Relaxed structures from a DFT study of Si on Ti's site in a stack of monoclinic HfO2(010) between TiN(001) electrodes

They can include metastable forms and reference structures, such as a clean host or a free molecule. Learned potentials proposed many of the starting structures, and made any amorphous part.

A periodic cell (Hf56N60O112SiTi59), relaxed in r2SCAN:
288
Lattice="10.59 0 0 3.6134 10.0883 0 0.1023 0.1834 29.9502" pbc="T T T"
Ti 7.377 0.64 0.047
Ti 3.293 1.37 0.023
Ti 8.034 4.891 0.024
N 5.958 5.292 0.011
N 12.421 6.144 0.023
Ti 10.398 6.566 -0.003
Ti 6.281 7.396 0.022
Ti 8.648 9.085 0.012
N 6.577 9.465 0.011
N 9.414 0.235 0.069
N 5.31 1.073 0.059
Ti 9.7 2.349 0.071
Ti 5.709 3.162 0.051
Ti 1.479 4.102 0.065
N 10.712 8.655 0.066
Ti 4.481 9.829 0.069
Ti 12.697 8.236 0.164
N 7.378 0.67 2.137
Ti 5.321 1.071 2.144
N 3.266 1.496 2.082
Ti 1.208 1.914 2.091
N 9.747 2.359 2.124
Ti 7.699 2.781 2.111
N 5.64 3.186 2.08
Ti 3.581 3.619 2.058
N 1.524 4.022 2.115
Ti 10.066 4.47 2.108
N 8.008 4.874 2.102
Ti 5.956 5.295 2.101
N 3.897 5.706 2.09
Ti 12.42 6.112 2.143
N 10.372 6.553 2.13
Ti 8.322 6.967 2.109
N 6.271 7.379 2.098
Ti 4.22 7.791 2.091
N 12.737 8.23 2.133
N 8.625 9.066 2.129
Ti 6.582 9.475 2.119
N 4.512 9.902 2.117
Ti 9.427 0.267 2.159
Ti 10.661 8.645 2.168
N 9.433 0.248 4.241
N 5.323 1.085 4.232
Ti 3.266 1.508 4.21
N 1.212 1.926 4.199
Ti 9.743 2.365 4.243
N 7.689 2.774 4.237
Ti 5.636 3.194 4.153
N 3.583 3.601 4.202
Ti 1.527 4.027 4.223
Ti 8.004 4.87 4.246
N 5.951 5.288 4.219
Ti 3.902 5.691 4.242
N 8.319 6.968 4.247
Ti 6.266 7.383 4.229
N 4.206 7.803 4.208
N 6.571 9.485 4.233
Ti 4.521 9.908 4.216
Ti 7.378 0.681 4.272
N 10.059 4.453 4.255
N 12.431 6.127 4.251
Ti 10.362 6.541 4.279
Ti 12.737 8.228 4.253
N 10.681 8.654 4.271
Ti 8.629 9.058 4.259
N 5.624 3.191 6.24
Ti 9.438 0.262 6.335
Ti 5.33 1.123 6.313
N 3.269 1.502 6.31
Ti 1.226 1.949 6.287
N 9.74 2.351 6.341
Ti 3.625 3.584 6.338
N 1.543 4.021 6.343
Ti 5.933 5.259 6.337
N 3.895 5.693 6.339
N 6.26 7.377 6.326
Ti 4.213 7.788 6.318
N 12.742 8.234 6.339
N 4.516 9.911 6.314
N 7.381 0.684 6.368
Ti 7.621 2.786 6.377
Ti 10.057 4.427 6.425
N 7.993 4.862 6.363
Ti 12.435 6.116 6.374
N 10.377 6.546 6.364
Ti 8.319 6.969 6.403
Ti 10.672 8.68 6.406
N 8.628 9.087 6.352
Ti 6.58 9.483 6.356
Ti 7.427 0.749 8.414
Ti 3.195 1.487 8.371
N 1.237 1.925 8.384
Ti 9.907 2.279 8.4
Ti 1.55 4.014 8.412
Ti 7.853 4.83 8.414
Ti 3.941 5.694 8.39
Ti 10.412 6.509 8.393
Ti 6.209 7.405 8.381
N 4.209 7.798 8.406
Ti 12.803 8.272 8.377
Ti 8.614 9.12 8.386
Ti 4.502 9.901 8.37
N 9.465 0.26 8.499
N 5.308 1.148 8.497
N 7.284 2.867 8.5
N 3.819 3.485 8.464
N 5.931 5.356 8.541
N 8.336 6.978 8.549
N 6.573 9.479 8.542
N 10.02 4.408 8.587
N 12.459 6.145 8.565
N 10.675 8.697 8.558
Si 5.523 2.857 8.963
O 3.191 1.354 10.45
O 9.918 2.259 10.482
O 3.847 5.522 10.508
O 6.38 7.326 10.514
O 4.515 9.889 10.465
O 7.714 0.64 10.552
O 5.337 3.247 10.59
O 12.09 4.22 10.595
O 7.951 4.943 10.601
O 12.658 8.339 10.571
O 10.449 6.558 10.691
Hf 8.341 6.921 10.7
Hf 10.656 8.947 10.709
O 8.586 9.001 10.731
Hf 9.984 4.17 10.751
Hf 12.636 6.291 10.834
Hf 6.428 9.512 10.756
Hf 9.705 0.333 11.148
Hf 5.733 5.258 11.252
Hf 3.176 3.066 11.387
O 5.267 6.657 12.594
O 1.683 2.688 12.71
O 9.698 4.197 12.797
O 4.156 4.251 12.804
O 12.599 6.134 12.836
O 11.003 9 12.796
O 6.291 9.333 12.824
O 9.329 1.386 12.918
O 4.19 1.708 12.882
O 6.758 4.281 12.88
O 8.523 6.821 12.857
O 3.347 9.105 12.856
Hf 4.816 8.062 13.781
Hf 10.717 2.722 13.852
Hf 5.456 3.009 13.865
Hf 9.906 7.824 13.991
Hf 8.242 5.021 14.114
Hf 3.755 0.274 14.248
Hf 2.906 5.169 14.293
Hf 12.7 9.954 14.28
O 5.579 1.174 14.873
O 9.99 6.111 14.918
O 10.761 1.032 14.979
O 4.496 6.259 15.002
O 1.506 3.803 15.223
O 8.595 8.836 15.153
O 6.839 3.76 15.339
O 5.989 8.867 15.347
O 4.217 3.715 15.379
O 9.439 3.707 15.363
O 11.253 8.736 15.379
O 3.33 8.715 15.46
O 7.299 6.25 15.578
O 8.183 1.135 15.709
O 2.828 1.242 15.676
O 12.58 6.201 15.798
Hf 6.471 0.144 16.389
Hf 10.891 5.109 16.428
Hf 5.598 5.192 16.369
Hf 4.732 10.158 16.47
Hf 8.175 2.874 16.838
Hf 7.324 7.914 16.804
Hf 2.879 2.913 16.869
Hf 12.628 7.898 16.911
O 1.154 1.848 17.509
O 6.443 1.832 17.509
O 5.635 6.894 17.505
O 10.874 6.853 17.537
O 8.759 9.294 17.776
O 4.314 4.295 17.873
O 9.6 4.255 17.884
O 3.471 9.319 17.938
O 1.667 4.277 17.954
O 6.955 4.286 17.951
O 6.132 9.324 17.958
O 11.401 9.318 17.991
O 3.804 1.842 18.31
O 9.074 1.823 18.345
O 8.242 6.864 18.303
O 2.963 6.868 18.376
Hf 5.546 2.913 19.001
Hf 10.815 2.885 19.014
Hf 4.701 7.923 19.031
Hf 9.963 7.929 18.992
Hf 8.239 5.122 19.437
Hf 7.403 10.194 19.423
Hf 2.963 5.133 19.459
Hf 12.678 10.187 19.456
O 5.538 1.159 20.092
O 10.812 1.153 20.087
O 4.702 6.18 20.096
O 9.97 6.199 20.106
O 6.833 3.74 20.469
O 1.533 3.755 20.455
O 5.963 8.815 20.458
O 8.61 8.812 20.526
O 11.25 8.794 20.495
O 4.191 3.749 20.566
O 9.466 3.737 20.551
O 3.323 8.798 20.561
O 2.89 1.15 20.901
O 7.31 6.201 20.885
O 12.653 6.199 20.944
O 8.173 1.147 20.969
Hf 1.126 0.15 21.588
Hf 5.624 5.137 21.605
Hf 10.901 5.144 21.572
Hf 10.044 10.215 21.609
Hf 2.906 2.848 22.046
Hf 7.319 7.917 21.992
Hf 12.632 7.941 22.028
Hf 8.234 2.855 22.11
O 1.165 1.868 22.678
O 10.935 6.835 22.739
O 5.585 6.886 22.696
O 6.467 1.8 22.817
O 9.616 4.346 23.023
O 1.755 4.261 23.092
O 4.326 4.284 23.103
O 6.951 4.25 23.1
O 6.131 9.341 23.068
O 8.735 9.343 23.078
O 11.412 9.309 23.118
O 3.453 9.402 23.05
O 8.257 6.862 23.426
O 9.279 1.833 23.541
O 3.745 1.831 23.599
O 2.956 6.966 23.585
Hf 10.889 3.052 24.211
Hf 9.946 7.906 24.165
Hf 4.713 8.109 24.165
Hf 5.471 2.903 24.273
Hf 3.007 5.214 24.547
Hf 8.177 5.156 24.598
Hf 7.347 10.074 24.63
Hf 12.623 10.109 24.654
O 5.205 1.249 25.524
O 11.865 4.8 25.458
O 4.733 6.553 25.521
O 0.911 1.839 25.634
O 9.377 3.78 25.622
O 6.801 3.919 25.601
O 9.625 6.352 25.576
O 8.563 8.719 25.589
O 11.155 8.882 25.567
O 5.868 9.067 25.61
O 4.137 3.953 25.712
O 3.304 8.865 25.687
O 7.979 1.351 25.762
Hf 10.007 10.15 26.625
Hf 6.036 5.433 26.918
Hf 10.527 4.862 27.048
Hf 7.914 2.862 27.221
Hf 8.498 7.271 27.237
Hf 4.559 8.123 27.231
Hf 1.162 1.823 27.626
O 8.133 5.064 27.727
O 6.435 7.362 27.748
O 3.186 1.811 27.792
Hf 3.719 3.738 27.772
O 4.12 5.921 27.842
O 9.879 2.798 27.88
O 5.837 3.51 27.878
O 1.643 4.034 27.877
O 10.388 6.651 27.927
O 4.496 9.986 27.933
O 8.909 9.156 27.981
O 7.34 1.074 28.055
N 4.281 7.99 29.75
N 1.288 2.062 29.889
N 7.81 2.97 29.889
N 3.69 3.787 29.882
N 10.166 4.649 29.94
Ti 3.99 5.978 29.942
N 8.419 7.152 29.868

A periodic cell (Hf56N60O112SiTi59), relaxed in r2SCAN:
288
Lattice="10.59 0 0 3.6134 10.0883 0 0.1023 0.1834 29.9502" pbc="T T T"
Ti 7.389 0.639 0.045
Ti 3.3 1.369 0.024
Ti 8.045 4.892 0.024
N 5.967 5.293 0.012
N 12.432 6.145 0.022
Ti 6.291 7.4 0.021
Ti 8.659 9.086 0.015
N 6.588 9.465 0.012
N 9.425 0.235 0.065
N 5.321 1.074 0.061
Ti 9.711 2.349 0.071
Ti 5.718 3.161 0.051
Ti 1.488 4.105 0.063
N 10.722 8.656 0.065
Ti 4.492 9.827 0.068
Ti 12.706 8.24 0.163
N 7.389 0.67 2.134
Ti 5.331 1.07 2.142
N 3.28 1.494 2.082
Ti 1.222 1.913 2.09
N 9.76 2.36 2.114
Ti 7.711 2.78 2.114
N 5.652 3.187 2.08
Ti 3.593 3.621 2.063
N 1.536 4.024 2.11
Ti 10.079 4.475 2.103
N 8.019 4.877 2.099
Ti 5.968 5.3 2.1
N 3.909 5.707 2.089
Ti 12.434 6.116 2.138
N 10.383 6.556 2.127
Ti 8.33 6.972 2.11
N 6.283 7.38 2.103
Ti 4.235 7.791 2.092
N 12.749 8.232 2.132
N 8.635 9.068 2.134
Ti 6.596 9.472 2.119
N 4.525 9.902 2.116
Ti 9.439 0.263 2.154
Ti 10.669 8.649 2.172
N 9.447 0.248 4.235
N 5.337 1.091 4.237
Ti 3.28 1.509 4.208
N 1.228 1.925 4.196
Ti 9.771 2.356 4.208
N 7.71 2.772 4.221
Ti 5.648 3.198 4.155
N 3.595 3.604 4.2
Ti 1.535 4.029 4.213
N 10.075 4.454 4.243
Ti 8.022 4.867 4.24
N 5.964 5.284 4.224
Ti 3.914 5.694 4.24
N 12.44 6.131 4.246
Ti 6.281 7.372 4.247
N 4.219 7.802 4.208
Ti 12.747 8.233 4.25
N 6.585 9.484 4.237
Ti 4.534 9.907 4.214
Ti 7.391 0.683 4.269
Ti 10.372 6.547 4.274
N 8.332 6.967 4.252
N 10.693 8.66 4.273
Ti 8.642 9.067 4.268
Ti 9.45 0.256 6.328
N 3.284 1.504 6.312
Ti 1.252 1.935 6.281
N 9.774 2.347 6.315
Ti 7.679 2.776 6.322
N 5.647 3.195 6.253
Ti 3.615 3.597 6.308
N 1.553 4.024 6.334
Ti 5.947 5.219 6.35
N 3.91 5.697 6.338
N 6.274 7.366 6.336
Ti 4.224 7.787 6.318
N 12.755 8.238 6.337
N 4.533 9.904 6.311
N 7.392 0.686 6.374
Ti 5.343 1.155 6.353
Ti 10.081 4.441 6.404
N 8.012 4.86 6.362
Ti 12.451 6.13 6.371
N 10.386 6.551 6.36
Ti 8.328 6.971 6.41
Ti 10.679 8.673 6.403
N 8.641 9.092 6.36
Ti 6.6 9.478 6.369
Ti 7.436 0.842 8.421
Ti 3.218 1.466 8.372
N 1.258 1.923 8.366
Ti 9.861 2.295 8.378
N 7.786 2.751 8.415
Ti 1.537 4.009 8.398
Ti 7.979 4.68 8.412
Ti 3.886 5.747 8.391
Ti 10.418 6.528 8.39
Ti 6.229 7.417 8.39
N 4.218 7.804 8.404
Ti 12.814 8.27 8.376
Ti 8.622 9.1 8.396
Ti 4.518 9.904 8.367
N 9.479 0.254 8.484
N 5.356 1.441 8.479
N 3.605 3.558 8.466
N 8.33 6.95 8.542
N 6.581 9.457 8.543
N 10.079 4.428 8.588
N 5.9 4.933 8.601
N 12.454 6.16 8.565
N 10.675 8.713 8.565
Si 5.279 3.214 8.933
O 3.19 1.317 10.453
O 9.961 2.252 10.491
O 3.867 5.672 10.493
O 6.373 7.274 10.494
O 4.514 9.867 10.465
O 7.723 0.654 10.559
O 5.204 3.304 10.613
O 12.116 4.234 10.633
O 7.993 4.906 10.597
O 12.651 8.354 10.575
O 10.449 6.569 10.694
Hf 8.352 6.888 10.681
O 8.578 8.978 10.712
Hf 10.653 8.963 10.704
Hf 10.011 4.154 10.776
Hf 6.42 9.479 10.761
Hf 12.633 6.309 10.862
Hf 9.71 0.339 11.154
Hf 5.708 5.271 11.266
Hf 3.129 2.995 11.447
O 5.28 6.662 12.625
O 1.622 2.597 12.722
O 9.689 4.196 12.812
O 4.095 4.253 12.821
O 10.984 9.004 12.803
O 6.287 9.326 12.831
O 9.298 1.384 12.931
O 4.165 1.704 12.9
O 6.73 4.269 12.884
O 12.583 6.171 12.864
O 8.508 6.81 12.857
O 3.34 9.115 12.867
Hf 4.8 8.066 13.798
Hf 10.674 2.708 13.879
Hf 5.422 3.02 13.883
Hf 9.886 7.822 13.989
Hf 8.217 5.025 14.116
Hf 3.731 0.266 14.268
Hf 2.882 5.188 14.315
Hf 12.672 9.946 14.286
O 5.547 1.182 14.888
O 9.967 6.113 14.926
O 10.719 1.03 15.01
O 4.475 6.267 15.02
O 1.48 3.808 15.222
O 8.575 8.835 15.159
O 6.809 3.763 15.348
O 4.19 3.726 15.396
O 9.406 3.713 15.376
O 11.229 8.733 15.388
O 5.97 8.872 15.358
O 3.307 8.711 15.47
O 7.28 6.252 15.586
O 8.154 1.136 15.712
O 2.798 1.247 15.684
O 12.556 6.203 15.822
Hf 6.449 0.144 16.395
Hf 10.866 5.113 16.438
Hf 5.578 5.194 16.384
Hf 4.709 10.159 16.485
Hf 8.15 2.873 16.848
Hf 7.307 7.912 16.816
Hf 2.856 2.915 16.881
Hf 12.606 7.903 16.925
O 1.135 1.849 17.521
O 6.423 1.831 17.519
O 5.619 6.897 17.516
O 10.851 6.856 17.548
O 8.739 9.294 17.784
O 4.295 4.298 17.886
O 9.58 4.256 17.895
O 3.451 9.32 17.949
O 1.646 4.28 17.961
O 6.936 4.288 17.96
O 6.114 9.325 17.968
O 11.38 9.322 18
O 3.786 1.844 18.317
O 8.224 6.865 18.312
O 9.056 1.823 18.351
O 2.945 6.871 18.387
Hf 5.528 2.915 19.011
Hf 10.796 2.888 19.024
Hf 4.684 7.925 19.043
Hf 9.945 7.932 19.004
Hf 8.223 5.122 19.446
Hf 7.386 10.195 19.431
Hf 2.947 5.135 19.467
Hf 12.661 10.19 19.465
O 5.521 1.161 20.1
O 10.794 1.156 20.096
O 4.686 6.182 20.105
O 9.954 6.201 20.115
O 6.818 3.742 20.476
O 1.519 3.758 20.461
O 5.949 8.817 20.467
O 8.594 8.815 20.533
O 11.236 8.796 20.503
O 9.451 3.739 20.56
O 4.177 3.752 20.574
O 3.308 8.801 20.569
O 2.875 1.154 20.906
O 7.296 6.204 20.893
O 8.158 1.151 20.976
O 12.64 6.202 20.952
Hf 1.114 0.153 21.596
Hf 5.611 5.14 21.613
Hf 10.889 5.147 21.58
Hf 10.031 10.218 21.617
Hf 7.307 7.919 22.001
Hf 12.621 7.943 22.037
Hf 2.896 2.85 22.054
Hf 8.223 2.857 22.119
O 1.155 1.871 22.684
O 10.924 6.838 22.747
O 5.573 6.889 22.703
O 6.457 1.803 22.824
O 9.606 4.35 23.031
O 1.747 4.265 23.097
O 4.316 4.287 23.109
O 6.942 4.255 23.106
O 6.12 9.345 23.075
O 8.725 9.347 23.085
O 11.402 9.313 23.124
O 3.443 9.404 23.058
O 8.247 6.865 23.433
O 9.271 1.835 23.546
O 3.737 1.835 23.605
O 2.946 6.969 23.594
Hf 10.882 3.055 24.218
Hf 9.938 7.91 24.172
Hf 4.705 8.112 24.173
Hf 5.463 2.908 24.28
Hf 3.001 5.216 24.553
Hf 8.173 5.158 24.602
Hf 7.34 10.078 24.636
Hf 12.618 10.11 24.66
O 5.199 1.253 25.528
O 11.858 4.799 25.462
O 4.732 6.555 25.527
O 0.911 1.838 25.634
O 9.374 3.782 25.629
O 6.798 3.922 25.606
O 9.621 6.355 25.579
O 8.557 8.723 25.595
O 11.15 8.884 25.573
O 5.864 9.068 25.616
O 4.132 3.955 25.715
O 3.299 8.868 25.695
O 7.974 1.355 25.765
Hf 10.004 10.155 26.628
Hf 6.04 5.436 26.925
Hf 10.527 4.862 27.057
Hf 7.917 2.864 27.225
Hf 8.501 7.274 27.242
Hf 4.56 8.123 27.236
Hf 1.169 1.824 27.625
O 8.139 5.066 27.73
O 3.194 1.81 27.791
Hf 3.724 3.737 27.775
O 4.125 5.92 27.845
O 6.439 7.365 27.752
O 9.885 2.798 27.88
O 5.842 3.51 27.881
O 1.649 4.034 27.877
O 10.394 6.656 27.926
O 4.505 9.988 27.934
O 8.913 9.159 27.985
O 7.346 1.074 28.057
N 4.29 7.99 29.747
N 1.3 2.062 29.886
N 7.819 2.972 29.886
N 3.7 3.788 29.884
N 10.176 4.651 29.932
Ti 4 5.981 29.943
Ti 10.51 6.752 29.946
N 8.428 7.154 29.869
